Relaxed structures: amorphous Co55B35Sc10

A learned potential made each cell by melting and quenching, and DFT then relaxed it at 0 K.

A cell of the glass, with its volume free (35 B, 55 Co and 10 Sc atoms), relaxed in r2SCAN:
100
Lattice="9.93 0 0 0 9.93 0 0 0 9.93" pbc="T T T"
Co 8.189 8.49 0.086
Sc 2.28 1.434 0.44
Co 9.215 5.041 0.421
Co 6.656 5.597 0.604
Co 3.054 8.327 0.568
Co 1.974 5.814 0.732
B 9.154 0.344 0.774
B 1.067 4.072 1.073
B 4.603 4.685 1.094
B 8.168 6.81 1.125
Co 4.551 2.55 1.177
Co 0.714 9.08 1.408
Co 9.277 2.223 1.608
B 3.565 6.107 1.849
Sc 6.96 3.583 1.903
Sc 6.839 0.572 2.046
Co 0.099 6.822 1.954
B 2.031 7.361 2.028
Co 4.174 0.004 2.101
Sc 5.924 7.578 2.081
Co 2.833 3.807 2.206
B 9.53 4.304 2.158
B 2.464 9.051 2.481
B 9.552 0.386 2.551
B 0.94 3.164 2.556
Co 1.963 1.09 2.785
Co 8.531 8.481 2.824
Co 8.208 5.709 2.903
Co 4.856 5.095 3.045
Co 3.628 7.499 3.282
B 0.171 1.844 3.423
B 5.227 9.423 3.648
Sc 1.399 5.51 3.69
Sc 4.303 1.999 3.763
Co 1.152 8.093 3.847
Co 9.06 3.512 3.909
B 9.337 7.037 4.147
B 6.946 9.009 4.07
Co 8.382 0.97 4.202
B 3.416 4.217 4.205
Co 6.789 2.789 4.328
Co 1.74 2.967 4.395
B 6.884 4.884 4.391
Co 3.262 9.58 4.512
Co 0.829 0.305 4.614
B 3.889 5.894 4.74
B 5.629 6.135 4.728
Co 7.398 7.119 4.78
Co 5.158 8.068 5.147
B 9.881 2.12 5.18
Co 6.111 0.513 5.279
Co 5.141 4.192 5.298
Co 8.878 5.333 5.342
Co 9.11 8.772 5.352
Co 2.794 7.335 5.605
B 5.517 2.284 5.879
B 7.071 8.822 5.884
Co 2.359 1.4 5.967
Co 2.54 4.744 5.972
B 4.373 0.925 6.206
Co 0.483 6.823 6.184
Co 0.395 3.722 6.288
B 3.703 9.02 6.401
Co 6.88 5.543 6.539
Sc 7.775 2.899 6.634
B 6.352 7.425 6.663
Co 9.879 0.998 6.757
Co 1.593 9.097 6.81
Co 4.146 2.961 7.094
Sc 4.506 5.724 7.276
B 2.162 6.511 7.258
Co 8.278 7.437 7.323
B 9.61 8.862 7.263
Co 5.468 9.139 7.403
Co 7.853 9.88 7.5
Co 5.882 1.503 7.845
Co 2.068 2.799 7.77
Co 8.892 5.138 7.854
Co 3.468 0.578 8.001
B 1.519 0.877 8.044
Co 3.34 7.978 8.124
Co 1.298 4.963 8.167
B 6.933 5.216 8.534
Co 6.309 7.204 8.645
B 2.685 6.211 8.894
Sc 9.793 2.658 8.971
B 2.061 9.308 8.987
Co 0.11 9.849 8.968
B 4.287 2.218 9.057
Sc 0.509 7.318 9.088
Co 5.31 3.994 9.203
Co 7.535 3.45 9.298
B 8.079 6.483 9.274
B 6.5 9.179 9.281
B 4.884 8.303 9.475
Co 7.647 1.008 9.575
Co 3 3.968 9.58
B 6.035 2.15 9.825
Co 5 0.354 9.883
Co 4.34 6.319 9.892

A cell of the glass, with its volume free (35 B, 55 Co and 10 Sc atoms), relaxed in r2SCAN:
100
Lattice="9.9475 0 0 0 9.9475 0 0 0 9.9475" pbc="T T T"
Co 9.017 6.055 0.04
Co 3.449 0.254 0.264
Co 1.551 6.496 0.303
Co 1.314 1.332 0.394
Co 4.573 4.523 0.536
Co 7.589 1.924 0.701
Co 5.039 2.04 0.744
Co 6.472 5.794 0.748
Co 9.135 9.686 0.69
B 7.986 4.391 0.849
Co 4.195 6.993 0.767
B 9.804 7.724 0.846
Co 1.508 8.795 1.235
B 9.537 1.813 1.38
B 2.911 5.385 1.362
Sc 6.275 9.584 1.428
Co 7.892 7.635 1.524
Sc 0.503 4.503 1.838
B 0.339 0.403 2.131
Co 6.234 3.716 2.109
Sc 3.252 2.979 2.281
B 6.062 7.094 2.275
B 2.109 0.531 2.359
Co 8.495 3.147 2.422
Co 4.112 0.475 2.585
B 9.025 8.898 2.563
B 5.613 1.901 2.682
Co 7.876 5.606 2.687
Co 2.463 6.906 2.713
Co 0.076 6.979 2.681
Co 4.665 5.516 2.849
Co 0.888 2.112 3.03
B 2.811 9.025 3.211
Co 4.597 7.984 3.358
Co 0.841 9.182 3.605
B 6.984 2.599 3.732
Co 7.185 8.281 3.691
B 6.842 4.484 3.955
Sc 8.698 0.909 4.13
B 4.075 1.651 4.183
B 9.03 8.332 4.241
Co 5.994 0.826 4.276
Co 5.224 3.313 4.411
B 3.751 6.565 4.526
Co 8.743 3.774 4.604
Sc 1.621 5.254 4.639
Co 6.083 6.414 4.61
B 0.508 7.473 4.719
B 0.681 2.93 4.812
Co 2.708 3.033 4.799
Co 8.792 6.239 4.784
B 5.702 8.829 4.808
Co 3.93 9.724 4.855
Co 2.417 8.001 5.037
Sc 1.703 0.826 5.475
Co 4.182 5.035 5.677
Co 7.052 2.191 5.911
Co 6.808 4.741 6.003
Co 9.726 8.976 6.072
Co 7.141 9.423 6.075
Co 4.344 1.711 6.207
Co 4.638 7.695 6.181
B 2.969 6.472 6.307
Co 9.628 2.329 6.401
B 1.416 3.349 6.438
B 5.183 9.694 6.422
B 5.228 3.49 6.506
Co 9.732 4.839 6.633
Co 0.952 6.937 6.643
B 8.547 0.704 6.715
B 3.252 3.414 6.677
B 8.206 3.608 6.864
Sc 8.091 7.107 7.164
B 1.43 8.846 7.294
Co 3.244 9.674 7.288
B 6.532 3.446 7.627
Co 2.247 4.957 7.607
B 6.202 8.679 7.633
Co 0.387 0.603 8.024
Co 2.333 2.057 7.984
Sc 5.227 5.815 8.065
Co 8.002 2.094 8.214
Co 2.724 7.302 8.202
B 0.323 6 8.324
Sc 5.642 1.065 8.425
Co 4.345 3.348 8.381
Co 8.093 9.566 8.387
Co 7.877 4.845 8.459
Co 0.324 8.06 8.812
Co 4.599 8.553 8.768
Sc 0.117 3.469 8.863
B 1.921 9.489 8.952
B 3.159 5.548 9.419
Co 6.581 7.689 9.358
B 9.21 1.327 9.586
Co 6.463 3.561 9.621
B 8.458 8.038 9.638
B 3.286 2.225 9.779
Co 2.287 3.888 9.942
B 2.901 8.281 9.926

A cell of the glass, with its volume free (35 B, 55 Co and 10 Sc atoms), relaxed in r2SCAN:
100
Lattice="9.9402 0 0 0 9.9402 0 0 0 9.9402" pbc="T T T"
B 0.248 0.073 0.17
Co 2.333 0.155 0.208
Co 7.43 6.464 0.18
Co 3.621 7.72 0.169
Co 3.548 5.048 0.254
B 4.705 3.367 0.541
B 7.544 8.441 0.478
B 4.722 9.232 0.483
Co 4.441 1.255 0.792
Co 7.808 4.016 0.93
Sc 9.822 5.91 0.976
Co 2.616 2.848 1.25
B 8.772 9.697 1.247
Co 6.572 9.938 1.308
Co 0.366 3.526 1.539
Co 5.715 5.182 1.503
Co 5.77 7.569 1.489
Co 0.536 1.069 1.807
B 2.165 4.716 1.816
Sc 1.308 8.434 1.806
B 2.52 0.911 2.137
Co 8.014 1.84 2.072
Co 5.858 2.84 2.097
B 4.056 4.032 2.124
B 7.601 5.794 2.151
Co 8.307 7.88 2.278
Co 4.069 9.382 2.341
Sc 3.721 6.508 2.685
B 5.674 1.033 2.864
B 6.797 4.278 3.014
Co 3.896 1.963 3.085
B 9.603 2.504 3.154
Co 8.73 4.345 3.305
Co 1.014 5.644 3.27
B 8.884 6.311 3.385
Co 1.517 2.135 3.725
Co 2.879 4.089 3.732
Sc 6.206 8.702 3.734
B 0.068 7.479 3.786
Sc 9.207 0.155 3.855
B 0.682 3.884 4.011
Co 6.917 6.058 4.067
Co 7.174 2.224 4.242
Co 5.294 3.786 4.402
Sc 2.513 0.02 4.463
Co 2.103 7.373 4.522
Co 5.01 0.817 4.857
B 3.39 2.479 4.909
B 7.361 4.194 4.859
B 2.451 5.441 5.05
Co 4.482 5.938 5.073
Co 9.338 2.847 5.177
Co 8.389 7.96 5.233
B 6.837 0.623 5.282
B 0.541 8.25 5.252
Co 4.229 8.202 5.321
B 6.259 7.201 5.668
Sc 9.502 5.536 5.844
Co 1.706 3.631 5.87
Co 0.913 1.376 6.128
B 9.933 9.534 6.152
Co 8.322 0.875 6.389
B 4.242 9.799 6.444
Co 6.551 5.366 6.453
Co 6.287 9.094 6.526
Co 3.298 1.59 6.633
Co 7.565 3.348 6.694
Co 2.468 6.558 6.755
Sc 4.014 4.333 6.942
Co 2.159 9.15 6.864
B 8.54 9.013 7.149
Co 0.222 7.811 7.207
Sc 5.727 1.741 7.256
Co 4.95 7.015 7.352
B 1.863 2.562 7.612
Co 9.687 2.837 7.648
Co 7.754 7.306 7.663
B 8.004 1.719 8.103
B 3.204 7.944 8.084
Co 0.144 0.288 8.15
B 2.228 0.888 8.175
Co 8.326 5.03 8.437
B 6.405 6.098 8.409
Co 3.996 9.759 8.435
B 9.538 6.532 8.517
Sc 1.414 4.719 8.61
B 3.347 6.291 8.641
Co 7.568 9.849 8.718
B 7.772 3.23 8.848
Co 3.602 2.59 8.917
Co 5.903 4.335 9.062
Co 1.515 7.273 9.104
Co 5.925 8.17 9.145
B 5.704 0.289 9.334
Co 1.149 2.148 9.491
B 9.423 3.632 9.623
Co 9.303 8.274 9.617
B 5.089 6.28 9.708
Co 6.476 2.075 9.835
Co 8.863 1.655 9.912

A cell of the glass, with its volume free (35 B, 55 Co and 10 Sc atoms), relaxed in r2SCAN:
100
Lattice="9.93 0 0 0 9.93 0 0 0 9.93" pbc="T T T"
B 9.922 7.306 0.021
B 0.78 4.207 0.071
Sc 5.217 5.168 0.092
B 1.665 6.74 0.081
Co 5.124 7.765 0.157
B 8.91 4.711 0.36
Co 7.99 6.589 0.355
B 2.995 1.112 0.504
Co 7.244 3.616 0.478
B 5.433 2.919 1.057
B 6.972 8.204 1.341
B 7.606 0.132 1.362
Co 0.461 5.689 1.387
Co 9.774 3.102 1.519
Co 3.12 6.594 1.519
Co 9.112 8.528 1.49
Sc 2.697 3.884 1.635
Co 3.238 9.101 1.564
Co 5.593 9.611 1.631
B 1.166 7.609 1.663
Co 1.738 1.393 2.031
Co 4.29 1.641 1.999
Co 5.964 6.513 2.159
Co 9.25 0.927 2.416
Co 6.908 1.838 2.437
B 7.847 7.317 2.513
Co 5.428 3.954 2.707
Sc 8.12 4.908 2.705
Co 1.113 9.295 2.836
B 1.832 5.903 2.974
B 3.092 0.338 3.144
B 0.734 2.579 3.257
Co 7.434 9.294 3.363
Co 9.768 7.168 3.467
Co 0.728 4.467 3.573
Co 2.336 7.654 3.582
B 5.396 2.317 3.81
Sc 4.785 7.881 3.784
Co 3.753 5.445 3.866
Co 5.006 0.416 3.97
B 5.846 5.482 3.972
B 9.437 9.38 4.02
Co 8.828 2.883 4.104
B 6.876 3.231 4.074
B 8.537 0.947 4.313
Sc 3.036 2.691 4.313
Co 7.286 6.902 4.326
Co 0.665 1.117 4.615
B 8.579 8.167 5.001
Co 2.823 9.867 4.992
Co 6.824 1.401 5.083
B 9.488 4.6 5.189
Co 1.604 5.98 5.185
Co 5.341 3.744 5.287
Co 7.459 4.727 5.287
Co 0.718 8.504 5.45
B 2.628 7.991 5.508
B 3.553 6.561 5.711
Co 6.397 9.006 5.667
Co 0.981 3.301 5.818
Co 5.563 6.236 5.862
Co 9.227 6.441 5.883
B 1.982 1.36 6.148
Co 8.748 9.849 6.099
Co 3.301 4.635 6.281
B 7.444 7.282 6.346
Co 4.301 8.313 6.491
Sc 8.564 2.587 6.602
Sc 4.571 1.22 6.67
B 0.329 5.008 6.794
B 5.332 4.731 7.085
B 0.426 9.284 7.341
B 7.503 8.915 7.397
Co 2.429 9.579 7.362
Co 2.576 2.777 7.52
Sc 1.718 7.08 7.569
Co 6.936 0.817 7.678
Co 0.599 1.352 7.718
Co 5.888 3.097 7.919
B 0.857 3.775 7.906
Sc 7.64 5.249 7.947
Co 4.229 6.258 7.862
Co 6.225 7.544 7.976
B 4.084 4.058 8.101
Co 9.019 7.82 8.074
B 8.886 9.911 8.163
B 3.861 8.223 8.416
B 2.755 1.143 8.648
B 7.493 2.479 8.791
Co 0.105 5.611 8.816
Co 9.244 3.224 9.023
Co 2.545 4.829 9.131
Co 4.254 0 9.303
Co 4.041 2.603 9.507
B 3.273 6.889 9.481
Co 7.342 9.063 9.483
Co 1.473 2.369 9.699
Sc 1.138 9.451 9.74
Co 8.786 1.148 9.901
Co 6.18 1.377 9.911
